Relaxed point defects in CaGeF6 (R-3)

Each is one defect in a periodic cell, named by the atoms that it adds and removes. Nearby atoms may have rearranged, and its site needn't be the most stable one. Unless it was free, the lattice is the bulk crystal's, which may come from another functional.

Na in place of one Ca atom (Ca18F114Ge19Na, charge -1), relaxed in r2SCAN+rVV10:
152
Lattice="7.6279 10.2759 4.7545 12.7131 -1.468 -4.7545 -5.0852 11.7439 -4.7545" pbc="T T T"
F 8.704 8.772 -8.208
F 5.803 10.085 -8.191
F 8.381 11.95 -8.198
Ge 5.11 8.827 -7.152
Ge 10.13 8.815 -7.156
Ge 7.633 13.173 -7.153
F 9.083 4.399 -6.062
F 6.86 5.65 -6.062
F 4.371 7.544 -6.082
F 9.446 7.503 -6.089
F 6.553 8.829 -6.053
F 11.601 8.826 -6.073
F 4.322 10.073 -6.078
F 9.388 10.057 -6.061
F 1.809 11.939 -6.064
F 6.924 11.916 -6.052
F 12.006 11.921 -6.064
F 4.004 13.239 -6.061
F 9.109 13.236 -6.084
F 6.889 14.448 -6.078
F 11.975 14.472 -6.067
Ca 10.181 2.901 -4.756
Ca 2.561 7.337 -4.771
Ca 7.63 7.339 -4.771
Ca 12.689 7.355 -4.773
Ca -0.043 11.745 -4.762
Ca 5.091 11.734 -4.771
Ca 10.156 11.731 -4.778
Ca 7.62 16.117 -4.768
Ca 12.729 16.17 -4.762
F 8.37 0.207 -3.414
F 6.149 1.453 -3.417
F 11.206 1.453 -3.391
F 8.345 2.755 -3.422
F 13.407 2.763 -3.431
F 5.828 4.594 -3.423
F 10.909 4.602 -3.435
F 3.612 5.845 -3.432
F 8.688 5.853 -3.422
F 13.757 5.864 -3.439
F 5.807 7.144 -3.431
F 0.734 7.164 -3.438
F 10.882 7.155 -3.429
F -1.764 9.02 -3.429
F 3.292 9.006 -3.431
F 8.378 9.002 -3.429
F 13.457 9.004 -3.43
F 1.07 10.265 -3.439
F 6.152 10.253 -3.428
F 11.234 10.256 -3.43
F -1.805 11.582 -3.392
F 3.269 11.559 -3.427
F 8.348 11.554 -3.428
F 13.431 11.55 -3.421
F 0.754 13.405 -3.426
F 5.833 13.406 -3.427
F 10.915 13.392 -3.431
F 15.994 13.398 -3.415
F 8.692 14.646 -3.429
F -1.464 14.657 -3.416
F 3.616 14.666 -3.417
F 13.771 14.653 -3.424
F 10.891 15.943 -3.442
F 15.966 15.945 -3.413
F 0.724 15.957 -3.421
F 5.81 15.957 -3.421
F 8.379 17.789 -3.437
F 13.466 17.78 -3.395
F 11.238 19.043 -3.43
Ge 7.621 1.476 -2.363
Ge 0.005 5.879 -2.391
Ge 5.081 5.867 -2.373
Ge 10.166 5.867 -2.377
Ge 15.235 5.872 -2.392
Ge 2.539 10.275 -2.382
Ge 7.625 10.269 -2.378
Ge 12.703 10.266 -2.371
Ge 0.009 14.671 -2.367
Ge 5.092 14.673 -2.365
Ge 10.17 14.664 -2.383
Ge 15.239 14.663 -2.363
Ge 7.631 19.063 -2.39
F 1.773 2.754 -1.363
F 17.056 8.965 -1.365
F 4.038 19.093 -1.365
F 4.016 1.516 -1.324
F 6.872 2.748 -1.314
F -0.721 4.596 -1.342
F 4.354 4.592 -1.315
F 9.451 4.583 -1.317
F 14.518 4.586 -1.339
F 1.474 5.887 -1.332
F 6.555 5.885 -1.323
F 11.641 5.88 -1.327
F 16.709 5.881 -1.343
F -0.749 7.141 -1.335
F 4.334 7.143 -1.33
F 9.42 7.135 -1.32
F 14.494 7.139 -1.331
F 1.812 8.991 -1.331
F 6.903 8.983 -1.329
F 11.973 8.981 -1.327
F 4.009 10.285 -1.324
F 9.098 10.285 -1.326
F 14.171 10.276 -1.313
F 1.786 11.537 -1.323
F 6.874 11.536 -1.327
F 11.949 11.533 -1.321
F 17.03 11.526 -1.318
F 4.365 13.385 -1.32
F 9.447 13.385 -1.324
F 14.51 13.378 -1.314
F 1.486 14.685 -1.318
F 6.568 14.675 -1.321
F 11.642 14.685 -1.328
F 4.351 15.939 -1.306
F 9.424 15.936 -1.33
F 1.838 17.782 -1.323
F 6.904 17.787 -1.328
F 9.102 19.085 -1.336
F 6.882 20.333 -1.34
Ca 2.513 4.367 0.002
Ca 7.632 4.418 0.019
Ca 5.09 8.805 0.016
Ca 10.158 8.809 0.023
Ca 15.29 8.799 0.003
Ca 2.552 13.192 0.016
Ca 7.63 13.187 0.024
Ca 12.684 13.197 0.019
Ca 5.066 17.653 0.006
Na 2.541 22.016 0
F 3.264 6.069 1.306
F 8.355 6.095 1.324
F 6.134 7.306 1.329
F 11.247 7.301 1.308
F 3.242 8.621 1.306
F 8.319 8.626 1.295
F 13.443 8.599 1.31
F 5.845 10.489 1.29
F 10.94 10.462 1.335
F 3.639 11.731 1.329
F 8.699 11.682 1.304
F 5.804 13.042 1.329
F 10.865 12.992 1.321
F 8.382 14.891 1.306
F 6.16 16.148 1.31
Ge 7.61 7.371 2.398
Ge 5.121 11.732 2.397
Ge 10.143 11.708 2.402
F 6.865 8.597 3.439
F 6.559 11.756 3.434
F 9.469 10.448 3.451
